Relaxed point defects in AlTaO4 (Pbcn)

Each is one defect in a periodic cell, named by the atoms that it adds and removes. Nearby atoms may have rearranged, and its site needn't be the most stable one. Unless it was free, the lattice is the bulk crystal's, which may come from another functional.

Li in place of one Ta atom (Al16LiO64Ta15, charge -4), loosely relaxed in r2SCAN:
96
Lattice="0 0 -9.5181 8.9454 0 -4.7591 0 -11.2861 0" pbc="T T T"
Al 6.738 -4.969 -13.052
O 7.852 -9.313 -12.279
O 7.711 -3.468 -12.297
O 7.91 -0.683 -12.271
O 7.772 -6.08 -12.15
O 5.491 -10.655 -11.536
O 5.711 -7.741 -11.488
O 5.632 -4.954 -11.525
O 5.484 -2.085 -11.517
Ta 6.764 -9.383 -10.803
Ta 8.917 -3.84 -10.783
Al 6.776 -6.372 -10.737
Ta 4.473 -3.717 -10.709
Al 8.93 -0.755 -10.711
Al 4.472 -0.705 -10.709
Ta 2.18 -9.383 -10.615
O 3.455 -10.655 -9.882
O 7.897 -10.674 -9.873
O 7.733 -7.769 -9.897
O 3.235 -7.741 -9.931
O 3.314 -4.954 -9.895
O 3.461 -2.085 -9.903
O 7.931 -2.138 -9.907
O 7.754 -4.965 -9.795
O 1.176 -6.081 -9.268
O 5.692 -6.276 -9.174
O 1.094 -9.313 -9.14
O 5.468 -9.167 -9.131
O 1.233 -3.468 -9.123
O 5.697 -3.527 -9.11
O 1.036 -0.684 -9.148
O 5.526 -0.665 -9.149
Ta 4.498 -7.561 -8.37
Al 2.208 -4.968 -8.368
Al 0 -10.503 -8.33
Al 4.517 -10.536 -8.322
Li 0.003 -7.304 -8.325
Al 6.707 -4.917 -8.297
Ta 2.243 -1.886 -8.299
Ta 6.734 -1.915 -8.328
O 3.465 -9.191 -7.554
O 7.94 -9.201 -7.549
O 3.293 -6.299 -7.526
O 7.739 -6.297 -7.503
O 3.253 -3.538 -7.537
O 7.715 -3.529 -7.485
O 7.921 -0.669 -7.5
O 3.445 -0.633 -7.504
O 1.025 -10.691 -6.773
O 5.522 -10.625 -6.779
O 5.641 -7.743 -6.785
O 1.265 -4.994 -6.757
O 5.655 -5.001 -6.77
O 1.008 -2.135 -6.744
O 5.481 -2.1 -6.74
O 1.315 -7.794 -6.649
Ta 2.174 -9.328 -6.037
Al 2.264 -6.414 -5.967
Ta 4.473 -3.723 -5.95
Al 4.473 -0.662 -5.951
Ta 6.773 -9.324 -5.865
Al 6.682 -6.416 -5.934
O 7.63 -7.796 -5.253
O 3.465 -2.099 -5.162
O 7.938 -2.134 -5.157
O 7.92 -10.69 -5.128
O 3.424 -10.625 -5.121
O 3.303 -7.743 -5.117
O 3.291 -5 -5.131
O 7.68 -4.994 -5.144
O 1.005 -9.2 -4.352
O 1.206 -6.297 -4.398
O 5.653 -6.299 -4.374
O 1.23 -3.529 -4.417
O 5.693 -3.538 -4.364
O 1.025 -0.669 -4.402
O 5.501 -0.633 -4.398
O 5.481 -9.191 -4.347
Al 0 -10.558 -3.571
Al 4.428 -10.536 -3.578
Ta -0.001 -7.571 -3.571
Al 2.238 -4.917 -3.604
Ta 2.21 -1.916 -3.573
Ta 6.703 -1.885 -3.602
Ta 4.447 -7.561 -3.533
O 3.477 -9.167 -2.769
O 3.248 -3.526 -2.791
O 3.42 -0.665 -2.752
O 3.253 -6.276 -2.727
O 1.191 -4.965 -2.106
O 1.048 -10.674 -2.027
O 1.213 -7.769 -2.005
O 1.014 -2.138 -1.995
Al 2.17 -6.372 -1.164
Al 0.016 -0.755 -1.19
Ta 0.027 -3.839 -1.119

Li in place of one Ta atom (Al16LiO64Ta15, charge -2, atomic moments summing to 1.7 μB), loosely relaxed in r2SCAN:
96
Lattice="0 0 -9.5181 8.9454 0 -4.7591 0 -11.2861 0" pbc="T T T"
O 7.86 -9.309 -12.28
O 7.718 -3.544 -12.289
O 7.914 -0.689 -12.265
O 7.699 -6.265 -12.243
O 5.5 -10.651 -11.536
O 5.748 -7.712 -11.511
O 5.654 -4.969 -11.528
O 5.484 -2.095 -11.514
Ta 6.77 -9.382 -10.799
Al 6.699 -6.376 -10.673
Ta 4.473 -3.731 -10.71
Ta 8.94 -3.743 -10.711
Al 4.473 -0.698 -10.709
Al 8.937 -0.732 -10.707
Ta 2.176 -9.382 -10.62
O 3.445 -10.651 -9.883
O 7.9 -10.661 -9.872
O 7.722 -7.752 -9.897
O 3.196 -7.712 -9.908
O 3.291 -4.969 -9.892
O 7.741 -4.995 -9.886
O 3.462 -2.095 -9.906
O 7.928 -2.117 -9.907
O 1.247 -6.265 -9.176
O 1.032 -0.689 -9.154
O 5.517 -0.644 -9.158
O 1.085 -9.31 -9.139
O 5.441 -9.133 -9.141
O 5.659 -6.26 -9.145
O 1.227 -3.545 -9.131
O 5.698 -3.522 -9.122
Al 0 -10.518 -8.33
Al 4.498 -10.526 -8.324
Li 0.003 -7.61 -8.327
Ta 4.496 -7.568 -8.318
Al 2.249 -4.91 -8.325
Al 6.706 -4.912 -8.319
Ta 2.246 -1.887 -8.327
Ta 6.697 -1.885 -8.322
O 7.935 -9.191 -7.553
O 3.457 -9.18 -7.547
O 3.243 -6.276 -7.527
O 7.745 -6.278 -7.517
O 3.246 -3.528 -7.525
O 7.722 -3.532 -7.527
O 7.916 -0.665 -7.504
O 3.431 -0.644 -7.508
O 1.027 -10.687 -6.776
O 5.517 -10.622 -6.789
O 5.646 -7.719 -6.766
O 1.16 -5.008 -6.787
O 5.678 -4.982 -6.758
O 1.012 -2.125 -6.743
O 5.479 -2.098 -6.748
O 1.295 -7.799 -6.645
Ta 2.166 -9.339 -6.022
Al 2.217 -6.399 -5.963
Ta 4.473 -3.734 -5.95
Al 4.473 -0.657 -5.95
Ta 6.78 -9.339 -5.879
Al 6.728 -6.399 -5.938
O 7.65 -7.799 -5.256
O 3.466 -2.098 -5.153
O 7.934 -2.126 -5.158
O 7.918 -10.687 -5.124
O 3.428 -10.622 -5.112
O 3.299 -7.719 -5.135
O 3.267 -4.983 -5.143
O 7.785 -5.008 -5.115
O 5.488 -9.18 -4.354
O 1.2 -6.278 -4.384
O 5.703 -6.276 -4.373
O 1.223 -3.532 -4.374
O 5.699 -3.528 -4.376
O 1.03 -0.665 -4.398
O 5.514 -0.645 -4.393
O 1.01 -9.19 -4.348
Al 0 -10.551 -3.571
Al 4.447 -10.526 -3.577
Ta 0 -7.561 -3.571
Ta 4.45 -7.568 -3.583
Al 2.24 -4.912 -3.582
Al 6.697 -4.909 -3.576
Ta 2.249 -1.885 -3.579
Ta 6.7 -1.887 -3.574
O 3.504 -9.134 -2.76
O 3.286 -6.26 -2.756
O 3.248 -3.522 -2.779
O 3.429 -0.644 -2.743
O 1.045 -10.661 -2.029
O 1.223 -7.752 -2.005
O 1.204 -4.995 -2.016
O 1.017 -2.116 -1.995
Al 2.246 -6.375 -1.229
Ta 0.005 -3.743 -1.19
Al 0.009 -0.732 -1.194

Li in place of one Ta atom (Al16LiO64Ta15, atomic moments summing to 3.3 μB), loosely relaxed in r2SCAN:
96
Lattice="0 0 -9.5181 8.9454 0 -4.7591 0 -11.2861 0" pbc="T T T"
Ta 6.715 -1.895 -13.081
O 7.874 -9.284 -12.279
O 7.718 -6.264 -12.253
O 7.722 -3.538 -12.289
O 7.916 -0.665 -12.265
O 5.516 -10.653 -11.523
O 5.733 -7.724 -11.499
O 5.65 -4.982 -11.538
O 5.488 -2.1 -11.515
Ta 6.778 -9.382 -10.804
Al 6.704 -6.362 -10.689
Ta 4.473 -3.734 -10.709
Al 4.473 -0.716 -10.71
Al 8.938 -0.728 -10.704
Ta 2.168 -9.382 -10.615
O 3.429 -10.653 -9.896
O 7.906 -10.637 -9.859
O 3.213 -7.724 -9.92
O 7.732 -7.748 -9.896
O 3.295 -4.983 -9.882
O 7.744 -4.995 -9.885
O 3.457 -2.099 -9.904
O 7.929 -2.102 -9.903
O 1.228 -6.264 -9.167
O 1.029 -0.666 -9.153
O 1.072 -9.285 -9.14
O 5.417 -9.149 -9.107
O 5.662 -6.265 -9.147
O 1.223 -3.538 -9.131
O 5.699 -3.516 -9.13
O 5.503 -0.643 -9.149
Ta 4.519 -7.574 -8.355
Al 4.439 -10.559 -8.346
Al 0.001 -10.514 -8.33
Li 0.002 -7.616 -8.329
Al 2.23 -4.909 -8.323
Al 6.703 -4.887 -8.332
Ta 2.231 -1.895 -8.338
Ta 6.706 -1.879 -8.336
O 3.413 -9.176 -7.511
O 7.931 -9.145 -7.511
O 3.185 -6.343 -7.524
O 7.737 -6.273 -7.508
O 3.24 -3.547 -7.521
O 7.717 -3.524 -7.53
O 3.414 -0.647 -7.493
O 7.899 -0.634 -7.499
O 1.042 -10.655 -6.762
O 5.481 -10.652 -6.8
O 5.657 -7.745 -6.765
O 1.174 -4.999 -6.764
O 5.653 -5.001 -6.78
O 5.48 -2.11 -6.752
O 1.272 -7.755 -6.695
O 1.008 -2.115 -6.747
Ta 6.688 -9.441 -5.961
Al 6.686 -6.359 -5.975
Ta 8.94 -3.732 -5.952
Al 4.473 -0.74 -5.95
Ta 2.257 -9.441 -5.94
Al 2.259 -6.359 -5.926
Ta 0.006 -3.732 -5.949
Ta 4.473 -3.723 -5.95
O 7.674 -7.755 -5.207
O 7.937 -2.115 -5.155
O 3.464 -10.652 -5.101
O 7.903 -10.655 -5.139
O 3.289 -7.745 -5.136
O 3.292 -5.002 -5.122
O 7.771 -4.999 -5.138
O 3.465 -2.11 -5.149
O 5.532 -9.176 -4.39
O 1.014 -9.145 -4.389
O 1.208 -6.273 -4.393
O 5.76 -6.343 -4.377
O 1.229 -3.525 -4.371
O 5.706 -3.547 -4.38
O 1.046 -0.634 -4.402
O 5.531 -0.647 -4.408
Al 4.506 -10.559 -3.555
Al 0 -10.544 -3.571
Ta 0.001 -7.512 -3.571
Al 2.242 -4.887 -3.57
Al 6.715 -4.909 -3.578
Ta 2.239 -1.88 -3.564
Ta 4.428 -7.573 -3.547
O 3.529 -9.149 -2.794
O 3.283 -6.265 -2.754
O 3.247 -3.516 -2.772
O 3.443 -0.643 -2.753
O 1.04 -10.637 -2.042
O 1.214 -7.748 -2.005
O 1.201 -4.995 -2.017
O 1.017 -2.101 -1.998
Al 2.241 -6.362 -1.212
Al 0.007 -0.727 -1.197

Li in place of one Ta atom (Al16LiO64Ta15, charge +2, atomic moments summing to 1.7 μB), loosely relaxed in r2SCAN:
96
Lattice="0 0 -9.5181 8.9454 0 -4.7591 0 -11.2861 0" pbc="T T T"
Ta 6.754 -1.884 -13.108
Li 8.884 -7.887 -13.039
O 7.868 -9.32 -12.294
O 7.872 -6.219 -12.319
O 7.724 -3.538 -12.295
O 7.931 -0.671 -12.267
O 5.529 -10.676 -11.51
O 5.793 -7.701 -11.531
O 5.712 -5.011 -11.548
O 5.484 -2.136 -11.522
Ta 6.782 -9.386 -10.809
Ta 4.514 -3.731 -10.763
Al 6.727 -6.371 -10.661
Al 4.479 -0.732 -10.7
Ta 2.177 -9.387 -10.619
Ta 8.828 -3.575 -10.621
O 3.423 -10.669 -9.892
O 7.92 -10.626 -9.861
O 3.176 -7.698 -9.916
O 7.758 -7.74 -9.913
O 3.267 -5.05 -9.929
O 7.757 -4.993 -9.908
O 3.462 -2.136 -9.91
O 7.906 -2.062 -9.922
O 1.029 -0.67 -9.174
O 1.062 -9.269 -9.147
O 5.413 -9.14 -9.129
O 5.658 -6.266 -9.149
O 1.275 -3.608 -9.13
O 5.701 -3.519 -9.147
O 5.503 -0.656 -9.143
Al 4.441 -10.555 -8.352
Al 0.009 -10.532 -8.354
Ta 4.516 -7.582 -8.358
Ta 2.234 -1.873 -8.352
Al 6.703 -4.889 -8.335
Al 2.474 -4.788 -8.336
Ta 6.655 -1.884 -8.252
O 0.244 -5.832 -7.935
O 3.113 -6.328 -7.586
O 7.733 -3.524 -7.555
O 3.413 -9.179 -7.513
O 7.947 -9.144 -7.514
O 7.742 -6.27 -7.528
O 3.286 -3.482 -7.496
O 3.417 -0.646 -7.486
O 7.907 -0.642 -7.515
O 1.059 -5.115 -6.887
O 1.061 -10.669 -6.789
O 5.481 -10.666 -6.809
O 5.657 -7.743 -6.779
O 5.641 -4.985 -6.798
O 1.012 -2.126 -6.762
O 1.253 -7.813 -6.659
O 5.49 -2.109 -6.719
Ta 6.707 -9.455 -5.991
Al 6.69 -6.355 -6.001
Al 0.016 -0.674 -5.958
Ta 2.277 -9.477 -5.931
Al 2.308 -6.46 -5.927
Ta 4.487 -3.748 -5.894
Al 4.466 -0.74 -5.936
O 7.903 -10.676 -5.157
O 3.33 -7.788 -5.165
O 7.696 -7.746 -5.221
O 3.228 -5.011 -5.209
O 7.763 -4.99 -5.174
O 7.955 -2.137 -5.16
O 3.485 -10.678 -5.075
O 3.465 -2.121 -5.139
O 5.56 -9.198 -4.399
O 1.039 -9.15 -4.392
O 1.217 -6.292 -4.43
O 5.772 -6.325 -4.408
O 1.219 -3.55 -4.41
O 5.697 -3.543 -4.368
O 5.538 -0.654 -4.403
O 1.052 -0.648 -4.411
Al 0.014 -10.542 -3.577
Ta 4.513 -7.609 -3.591
Ta 0.009 -7.514 -3.578
Al 2.229 -4.9 -3.62
Al 6.717 -4.894 -3.616
Ta 2.259 -1.877 -3.559
Al 4.519 -10.566 -3.535
O 3.356 -6.246 -2.875
O 3.547 -9.14 -2.775
O 3.248 -3.543 -2.798
O 3.448 -0.651 -2.743
O 1.052 -10.641 -2.05
O 1.227 -7.71 -1.985
O 1.23 -5.055 -1.999
O 1.023 -2.127 -2.005
Al 2.405 -6.398 -1.388
Ta 0.034 -3.762 -1.207
Al 0.019 -0.737 -1.219

Li in place of one Ta atom (Al16LiO64Ta15, charge -3, atomic moments summing to 0.8 μB), loosely relaxed in r2SCAN:
96
Lattice="0 0 -9.5181 8.9454 0 -4.7591 0 -11.2861 0" pbc="T T T"
Li 8.944 -7.498 -13.085
Al 6.729 -4.95 -13.08
O 7.856 -9.305 -12.278
O 7.721 -3.517 -12.289
O 7.913 -0.686 -12.27
O 7.711 -6.208 -12.233
O 5.496 -10.654 -11.537
O 5.714 -7.732 -11.493
O 5.647 -4.963 -11.531
O 5.483 -2.094 -11.513
Ta 6.764 -9.381 -10.801
Al 6.747 -6.378 -10.723
Ta 4.468 -3.734 -10.708
Al 4.472 -0.7 -10.709
Al 8.935 -0.732 -10.711
Ta 2.181 -9.382 -10.62
O 3.449 -10.654 -9.882
O 7.899 -10.665 -9.873
O 7.732 -7.761 -9.899
O 3.228 -7.73 -9.925
O 3.297 -4.965 -9.888
O 7.75 -4.978 -9.861
O 3.461 -2.092 -9.906
O 7.932 -2.119 -9.906
O 5.68 -6.269 -9.169
O 1.235 -6.212 -9.184
O 5.518 -0.653 -9.155
O 1.088 -9.304 -9.141
O 5.46 -9.154 -9.133
O 1.221 -3.519 -9.13
O 5.7 -3.523 -9.123
O 1.033 -0.686 -9.149
Al 0 -10.504 -8.33
Al 4.504 -10.526 -8.323
Ta 4.498 -7.563 -8.349
Al 2.219 -4.946 -8.337
Al 6.707 -4.918 -8.323
Ta 2.245 -1.892 -8.321
Ta 6.709 -1.89 -8.323
O 7.935 -9.197 -7.553
O 3.46 -9.183 -7.549
O 3.278 -6.287 -7.514
O 7.743 -6.285 -7.519
O 3.243 -3.537 -7.526
O 7.717 -3.528 -7.523
O 7.916 -0.663 -7.502
O 3.437 -0.642 -7.506
O 1.027 -10.682 -6.774
O 5.518 -10.624 -6.783
O 5.644 -7.732 -6.781
O 1.203 -4.998 -6.757
O 5.671 -4.991 -6.772
O 1.014 -2.121 -6.741
O 5.479 -2.1 -6.746
O 1.302 -7.795 -6.639
Ta 2.172 -9.326 -6.028
Al 2.238 -6.408 -5.959
Ta 0.001 -3.762 -5.968
Ta 4.473 -3.737 -5.951
Al 4.473 -0.66 -5.951
Ta 6.775 -9.325 -5.873
Al 6.708 -6.409 -5.942
O 7.643 -7.795 -5.262
O 3.468 -2.101 -5.155
O 7.931 -2.121 -5.161
O 7.919 -10.682 -5.127
O 3.428 -10.625 -5.118
O 3.3 -7.732 -5.12
O 3.275 -4.99 -5.129
O 7.745 -4.999 -5.144
O 5.484 -9.182 -4.352
O 1.203 -6.285 -4.382
O 5.666 -6.287 -4.388
O 1.229 -3.529 -4.378
O 5.704 -3.539 -4.373
O 1.03 -0.663 -4.401
O 5.509 -0.642 -4.395
O 1.01 -9.196 -4.349
Al 0 -10.552 -3.571
Al 4.441 -10.526 -3.578
Ta 0.001 -7.571 -3.57
Ta 4.449 -7.563 -3.553
Al 2.238 -4.918 -3.577
Ta 2.236 -1.89 -3.576
Ta 6.701 -1.889 -3.581
O 3.485 -9.154 -2.768
O 3.246 -3.522 -2.781
O 3.267 -6.269 -2.734
O 3.428 -0.652 -2.747
O 1.046 -10.666 -2.028
O 1.214 -7.761 -2.002
O 1.194 -4.978 -2.039
O 1.015 -2.116 -1.996
Al 2.2 -6.377 -1.182
Ta 0.001 -3.759 -1.175
Al 0.011 -0.733 -1.19

Li in place of one Ta atom (Al16LiO64Ta15, charge -1, atomic moments summing to 2.5 μB), loosely relaxed in r2SCAN:
96
Lattice="0 0 -9.5181 8.9454 0 -4.7591 0 -11.2861 0" pbc="T T T"
O 7.863 -9.3 -12.284
O 7.721 -3.541 -12.289
O 7.915 -0.679 -12.265
O 7.707 -6.263 -12.249
O 5.505 -10.653 -11.532
O 5.746 -7.717 -11.51
O 5.654 -4.975 -11.533
O 5.484 -2.097 -11.514
Ta 6.771 -9.384 -10.806
Al 6.701 -6.368 -10.682
Ta 4.472 -3.735 -10.71
Al 4.473 -0.709 -10.71
Al 8.936 -0.732 -10.705
Ta 2.174 -9.384 -10.613
O 3.44 -10.654 -9.888
O 7.902 -10.648 -9.867
O 3.199 -7.717 -9.909
O 7.732 -7.749 -9.901
O 3.292 -4.974 -9.887
O 7.744 -4.996 -9.886
O 3.461 -2.097 -9.905
O 7.93 -2.111 -9.906
O 1.24 -6.263 -9.169
O 1.03 -0.68 -9.153
O 5.513 -0.642 -9.154
O 1.081 -9.301 -9.136
O 5.436 -9.138 -9.132
O 5.664 -6.264 -9.148
O 1.224 -3.542 -9.131
O 5.698 -3.52 -9.126
Al 0 -10.519 -8.33
Al 4.476 -10.54 -8.338
Li 0.005 -7.615 -8.324
Ta 4.505 -7.565 -8.337
Al 2.243 -4.906 -8.322
Al 6.707 -4.902 -8.325
Ta 2.239 -1.89 -8.332
Ta 6.702 -1.887 -8.329
O 3.444 -9.18 -7.532
O 7.934 -9.171 -7.534
O 3.226 -6.297 -7.526
O 7.742 -6.279 -7.515
O 3.244 -3.531 -7.523
O 7.72 -3.53 -7.527
O 7.908 -0.651 -7.502
O 3.426 -0.643 -7.503
O 1.033 -10.676 -6.768
O 5.499 -10.627 -6.793
O 5.647 -7.731 -6.767
O 1.166 -5.009 -6.778
O 5.668 -4.99 -6.769
O 5.48 -2.1 -6.75
O 1.29 -7.789 -6.652
O 1.011 -2.121 -6.744
Ta 2.199 -9.376 -5.996
Al 6.711 -6.383 -5.954
Ta 0.001 -3.74 -5.953
Ta 4.472 -3.732 -5.951
Al 4.471 -0.693 -5.95
Ta 6.74 -9.384 -5.91
Al 2.235 -6.386 -5.95
O 7.657 -7.788 -5.245
O 3.464 -2.101 -5.151
O 7.934 -2.121 -5.158
O 7.91 -10.677 -5.132
O 3.446 -10.624 -5.109
O 3.301 -7.729 -5.132
O 3.278 -4.99 -5.133
O 7.78 -5.01 -5.124
O 1.011 -9.172 -4.361
O 5.504 -9.179 -4.37
O 1.206 -6.277 -4.386
O 5.725 -6.3 -4.375
O 1.225 -3.53 -4.374
O 5.702 -3.533 -4.379
O 1.037 -0.652 -4.398
O 5.519 -0.643 -4.399
Al 0 -10.549 -3.57
Al 4.468 -10.54 -3.565
Ta 4.438 -7.565 -3.563
Ta 0.002 -7.54 -3.573
Al 2.239 -4.901 -3.577
Al 6.705 -4.905 -3.578
Ta 2.244 -1.887 -3.572
Ta 6.706 -1.891 -3.569
O 3.51 -9.138 -2.769
O 3.282 -6.263 -2.753
O 3.248 -3.52 -2.776
O 3.432 -0.642 -2.748
O 1.043 -10.649 -2.032
O 1.212 -7.748 -1.998
O 1.202 -4.996 -2.016
O 1.015 -2.111 -1.996
Al 2.244 -6.367 -1.219
Ta 0.001 -3.74 -1.189
Al 0.009 -0.732 -1.196

Li in place of one Ta atom (Al16LiO64Ta15, charge +1, atomic moments summing to 0.9 μB), loosely relaxed in r2SCAN:
96
Lattice="0 0 -9.5181 8.9454 0 -4.7591 0 -11.2861 0" pbc="T T T"
Li 7.146 -7.89 -13.125
Ta 6.765 -1.871 -13.096
O 7.755 -3.548 -12.305
O 7.954 -0.669 -12.265
O 7.806 -9.349 -12.243
O 8.018 -6.33 -12.149
O 5.792 -7.712 -11.583
O 5.772 -5.015 -11.552
O 5.521 -10.664 -11.503
O 5.51 -2.134 -11.518
Ta 6.763 -9.422 -10.701
Ta 4.538 -3.734 -10.733
Al 4.483 -0.725 -10.703
Ta 2.174 -9.376 -10.584
Al 6.698 -6.388 -10.628
O 3.443 -10.659 -9.888
O 7.942 -10.671 -9.871
O 7.712 -7.755 -9.889
O 3.172 -7.683 -9.927
O 3.261 -5.021 -9.903
O 7.776 -4.992 -9.885
O 3.497 -2.135 -9.918
O 7.974 -2.104 -9.924
O 1.05 -0.651 -9.168
O 5.534 -0.636 -9.155
O 1.096 -9.298 -9.135
O 5.399 -9.115 -9.134
O 5.645 -6.241 -9.144
O 1.285 -3.56 -9.132
O 5.727 -3.523 -9.142
Al 0 -10.483 -8.332
Al 4.463 -10.531 -8.334
Ta 4.488 -7.538 -8.326
Al 6.735 -4.881 -8.322
Al 2.419 -4.745 -8.279
Ta 6.741 -1.866 -8.343
Ta 2.254 -1.838 -8.347
O 0.149 -7.158 -7.741
O 7.972 -9.18 -7.619
O 3.135 -6.285 -7.584
O 3.384 -9.139 -7.526
O 7.758 -6.263 -7.542
O 7.762 -3.522 -7.527
O 3.359 -3.444 -7.53
O 3.446 -0.623 -7.492
O 7.947 -0.641 -7.518
O 1.058 -10.622 -6.782
O 5.495 -10.609 -6.813
O 5.615 -7.703 -6.792
O 5.701 -4.982 -6.762
O 1.248 -4.911 -6.829
O 1.056 -2.1 -6.768
O 5.555 -2.085 -6.753
O 0.913 -7.504 -6.702
Ta 6.829 -9.377 -6.014
Al 6.74 -6.391 -5.977
Al 2.259 -6.24 -5.958
Al 0.046 -0.724 -5.963
Al 4.556 -0.709 -5.975
Ta 2.317 -9.482 -5.921
Ta 0.006 -3.718 -5.949
Ta 4.54 -3.695 -5.941
O 7.66 -7.819 -5.356
O 3.176 -7.715 -5.253
O 3.322 -4.959 -5.151
O 7.976 -2.122 -5.151
O 3.481 -10.661 -5.106
O 7.931 -10.666 -5.147
O 7.837 -5.026 -5.11
O 3.522 -2.082 -5.147
O 5.532 -9.155 -4.403
O 1.049 -9.124 -4.43
O 5.798 -6.328 -4.36
O 1.218 -6.23 -4.409
O 1.258 -3.508 -4.378
O 5.736 -3.513 -4.377
O 1.096 -0.627 -4.419
O 5.567 -0.624 -4.399
Al 0.061 -10.543 -3.598
Ta 4.441 -7.609 -3.65
Ta 0.037 -7.503 -3.563
Al 2.264 -4.859 -3.597
Al 6.719 -4.861 -3.639
Ta 2.284 -1.871 -3.577
Al 4.551 -10.542 -3.54
O 3.357 -6.228 -2.855
O 3.539 -9.123 -2.824
O 3.289 -3.525 -2.775
O 3.474 -0.633 -2.756
O 1.072 -10.623 -2.055
O 1.251 -7.707 -2.016
O 1.246 -5.033 -1.986
O 1.055 -2.11 -1.997
Al 2.401 -6.374 -1.37
Ta 0.039 -3.737 -1.2
Al 0.041 -0.719 -1.211
